Relaxed structures: Tl2Cu2SnSe4

One point defect at a time was put into Tl2Cu2SnSe4: Se vacancy (site 1 of 2); Sn-on-Se antisite (site 1 of 2); Tl-on-Sn antisite. The perfect cell has 36 atoms. Its lattice was held, and the atoms relaxed.

Tl2Cu2SnSe4 (Fmm2), relaxed in r2SCAN:
{"group": "Fmm2", "cell": {"a": 11.15, "b": 11.884, "c": 6.793}, "sites": [["Cu", "8d", 0.1182, 0, 0.0959], ["Se", "8c", 0, 0.1571, 0.2623], ["Se", "8d", 0.1807, 0, 0.7574], ["Sn", "4a", 0, 0, 0.5253], ["Tl", "8b", 0.25, 0.25, 0.0056]]}

A neutral Se vacancy (site 1 of 2) in Tl2Cu2SnSe4 (Fmm2), 36-atom cell, relaxed in r2SCAN:
35
Lattice="5.5749 5.9419 6.7932 5.5749 -5.9419 6.7932 5.5749 -5.9419 -6.7932" pbc="T T T"
Se 9.151 -5.931 -1.761
Se 5.575 -4.074 -1.845
Cu 6.878 -5.955 -0.657
Tl 8.202 -8.62 0.014
Tl 8.277 -3.067 0.016
Se 11.15 -7.831 1.606
Se 11.15 -4.051 1.605
Se 5.575 -1.892 1.6
Se 2.065 -0.063 1.637
Se 9.084 -0.063 1.637
Se 7.514 -5.871 1.663
Cu 9.79 -5.928 2.648
Cu 12.51 -5.928 2.648
Cu 4.274 0 2.742
Cu 6.875 0 2.742
Sn 11.15 -0.013 3.149
Tl 8.47 -8.949 3.339
Tl 13.83 -8.949 3.339
Tl 8.256 -3.16 3.434
Se 5.575 -4.316 4.94
Se 9.161 -6.088 4.98
Se 13.139 -6.088 4.98
Se 11.15 -1.851 4.97
Se 7.574 0.011 5.033
Cu 9.847 -0.013 6.137
Cu 7.284 -5.266 6.226
Cu 15.016 -5.266 6.226
Sn 11.15 -5.991 6.587
Sn 5.575 0.005 6.639
Tl 8.522 -2.678 6.807
Tl 8.448 2.875 6.809
Se 11.15 -4.103 8.35
Se 9.21 0.071 8.457
Sn 11.15 -0.634 10.192
Tl 8.469 2.781 10.227

A neutral Se vacancy (site 1 of 2) in Tl2Cu2SnSe4 (Fmm2), 36-atom cell, relaxed in PBEsol:
35
Lattice="5.5203 5.7757 6.6855 5.5203 -5.7757 6.6855 5.5203 -5.7757 -6.6855" pbc="T T T"
Sn 5.52 -5.772 -3.578
Tl 8.226 -2.955 -3.4
Se 5.52 -3.882 -1.779
Se 9.04 -5.792 -1.749
Cu 6.808 -5.751 -0.671
Tl 8.11 -8.368 0.031
Tl 8.212 -2.983 0.015
Se 11.041 -7.706 1.645
Se 7.443 -5.716 1.643
Se 11.041 -3.879 1.612
Se 5.52 -1.919 1.623
Se 2.058 -0.083 1.569
Se 8.982 -0.083 1.569
Cu 9.707 -5.771 2.575
Cu 12.374 -5.771 2.575
Cu 4.227 -0.017 2.664
Cu 6.814 -0.017 2.664
Tl 8.335 2.82 3.286
Tl 8.231 -3.056 3.383
Se 9.059 -5.962 4.877
Se 13.022 -5.962 4.877
Se 5.52 -4.068 4.852
Se 11.041 -1.856 4.925
Se 7.521 -0.017 4.937
Cu 9.753 0.024 6.015
Cu 7.237 -5.049 6.078
Cu 14.844 -5.049 6.078
Sn 11.041 -5.839 6.507
Sn 5.52 -0.032 6.562
Tl 8.451 -2.593 6.716
Tl 8.349 2.793 6.701
Se 11.041 -3.924 8.265
Se 9.118 0.06 8.329
Sn 11.041 -0.619 10.106
Tl 8.33 2.719 10.069

A neutral Sn-on-Se antisite (site 1 of 2) in Tl2Cu2SnSe4 (Fmm2), 36-atom cell, relaxed in r2SCAN:
36
Lattice="5.5749 5.9419 6.7932 5.5749 -5.9419 6.7932 5.5749 -5.9419 -6.7932" pbc="T T T"
Se 5.575 -4.059 -1.868
Se 9.156 -5.919 -1.777
Cu 6.892 -5.929 -0.74
Tl 8.316 -8.726 -0.015
Tl 2.935 -2.966 -0.011
Tl 8.215 -2.966 -0.011
Se 11.15 -7.809 1.584
Se 7.581 -5.908 1.561
Se 11.15 -4.064 1.628
Se 5.575 -1.751 1.66
Se 2.064 -0.091 1.672
Se 9.085 -0.091 1.672
Cu 9.805 -5.965 2.698
Cu 12.495 -5.965 2.698
Cu 4.278 0.117 2.741
Cu 6.871 0.117 2.741
Sn 11.15 -0.018 3.186
Tl 8.381 -8.854 3.395
Tl 13.919 -8.854 3.395
Tl 8.305 -3.111 3.365
Se 5.575 -4.447 4.894
Se 9.162 -5.983 5.017
Se 13.137 -5.983 5.017
Se 11.15 -1.872 4.976
Se 7.568 0.023 5.016
Sn 5.575 3.977 5.606
Cu 9.832 0.012 6.053
Cu 7.035 -5.741 6.215
Cu 15.265 -5.741 6.215
Sn 11.15 -5.872 6.615
Sn 5.575 0.025 6.62
Tl 8.409 -2.785 6.778
Se 11.15 -3.97 8.385
Se 9.144 0.034 8.354
Sn 11.15 -0.536 9.888
Tl 8.42 2.831 10.158

A neutral Sn-on-Se antisite (site 1 of 2) in Tl2Cu2SnSe4 (Fmm2), 36-atom cell, relaxed in PBEsol:
36
Lattice="5.5203 5.7757 6.6855 5.5203 -5.7757 6.6855 5.5203 -5.7757 -6.6855" pbc="T T T"
Se 9.044 -5.835 -1.799
Se 5.52 -3.837 -1.778
Cu 6.822 -5.737 -0.763
Tl 8.228 -8.503 -0.02
Tl 2.982 -2.945 -0.023
Tl 8.059 -2.945 -0.023
Se 7.513 -5.739 1.524
Se 5.52 -1.813 1.634
Se 2.039 -0.099 1.587
Se 9.002 -0.099 1.587
Se 11.041 -7.693 1.653
Se 11.041 -3.928 1.656
Cu 4.23 0.108 2.626
Cu 6.81 0.108 2.626
Cu 9.703 -5.84 2.657
Cu 12.378 -5.84 2.657
Sn 11.041 -0.011 3.171
Tl 8.279 -3.027 3.299
Se 5.52 -4.002 4.714
Se 8.959 -5.901 4.932
Se 13.122 -5.901 4.932
Se 7.517 -0.059 4.887
Se 11.041 -1.891 4.965
Sn 5.52 3.852 5.745
Cu 9.738 0.038 5.923
Cu 6.869 -5.376 6.082
Cu 15.212 -5.376 6.082
Sn 11.041 -5.695 6.493
Sn 5.52 -0.032 6.531
Tl 8.333 -2.728 6.666
Se 9.048 0.036 8.209
Se 11.041 -3.787 8.327
Sn 11.041 -0.467 9.835
Tl 8.296 -2.874 10.014
Tl 13.786 -2.874 10.014
Tl 8.282 2.749 9.984

A neutral Tl-on-Sn antisite in Tl2Cu2SnSe4 (Fmm2), 36-atom cell, relaxed in r2SCAN:
{"group": "Imm2", "cell": {"a": 11.15, "b": 11.884, "c": 13.586}, "sites": [["Cu", "4c", 0.1142, 0, 0.0466], ["Cu", "4c", 0.115, 0.5, 0.2985], ["Cu", "4c", 0.1154, 0.5, 0.7975], ["Cu", "4c", 0.1164, 0, 0.5495], ["Se", "4c", 0.1804, 0.5, 0.1305], ["Se", "4c", 0.1829, 0, 0.878], ["Se", "4c", 0.1832, 0.5, 0.6292], ["Se", "4c", 0.1895, 0, 0.3837], ["Se", "4d", 0, 0.157, 0.6333], ["Se", "4d", 0, 0.1611, 0.1229], ["Se", "4d", 0, 0.3428, 0.8813], ["Se", "4d", 0, 0.3433, 0.3839], ["Sn", "2a", 0, 0, 0.7642], ["Sn", "2b", 0, 0.5, 0.0135], ["Sn", "2b", 0, 0.5, 0.5157], ["Tl", "2a", 0, 0, 0.2669], ["Tl", "8e", 0.2409, 0.2455, 0.2507], ["Tl", "8e", 0.2435, 0.2512, 0.0008]]}

A neutral Tl-on-Sn antisite in Tl2Cu2SnSe4 (Fmm2), 36-atom cell, relaxed in PBEsol:
{"group": "Imm2", "cell": {"a": 11.041, "b": 11.551, "c": 13.371}, "sites": [["Cu", "4c", 0.114, 0, 0.0494], ["Cu", "4c", 0.1149, 0.5, 0.7989], ["Cu", "4c", 0.115, 0.5, 0.3004], ["Cu", "4c", 0.1161, 0, 0.5519], ["Se", "4c", 0.1824, 0.5, 0.1315], ["Se", "4c", 0.1848, 0, 0.8795], ["Se", "4c", 0.1855, 0.5, 0.6301], ["Se", "4c", 0.1908, 0, 0.3846], ["Se", "4d", 0, 0.1633, 0.6303], ["Se", "4d", 0, 0.1673, 0.1208], ["Se", "4d", 0, 0.3363, 0.8773], ["Se", "4d", 0, 0.3371, 0.3808], ["Sn", "2a", 0, 0, 0.763], ["Sn", "2b", 0, 0.5, 0.0113], ["Sn", "2b", 0, 0.5, 0.5142], ["Tl", "2a", 0, 0, 0.2655], ["Tl", "8e", 0.2427, 0.2464, 0.2513], ["Tl", "8e", 0.2449, 0.2512, 0.0014]]}
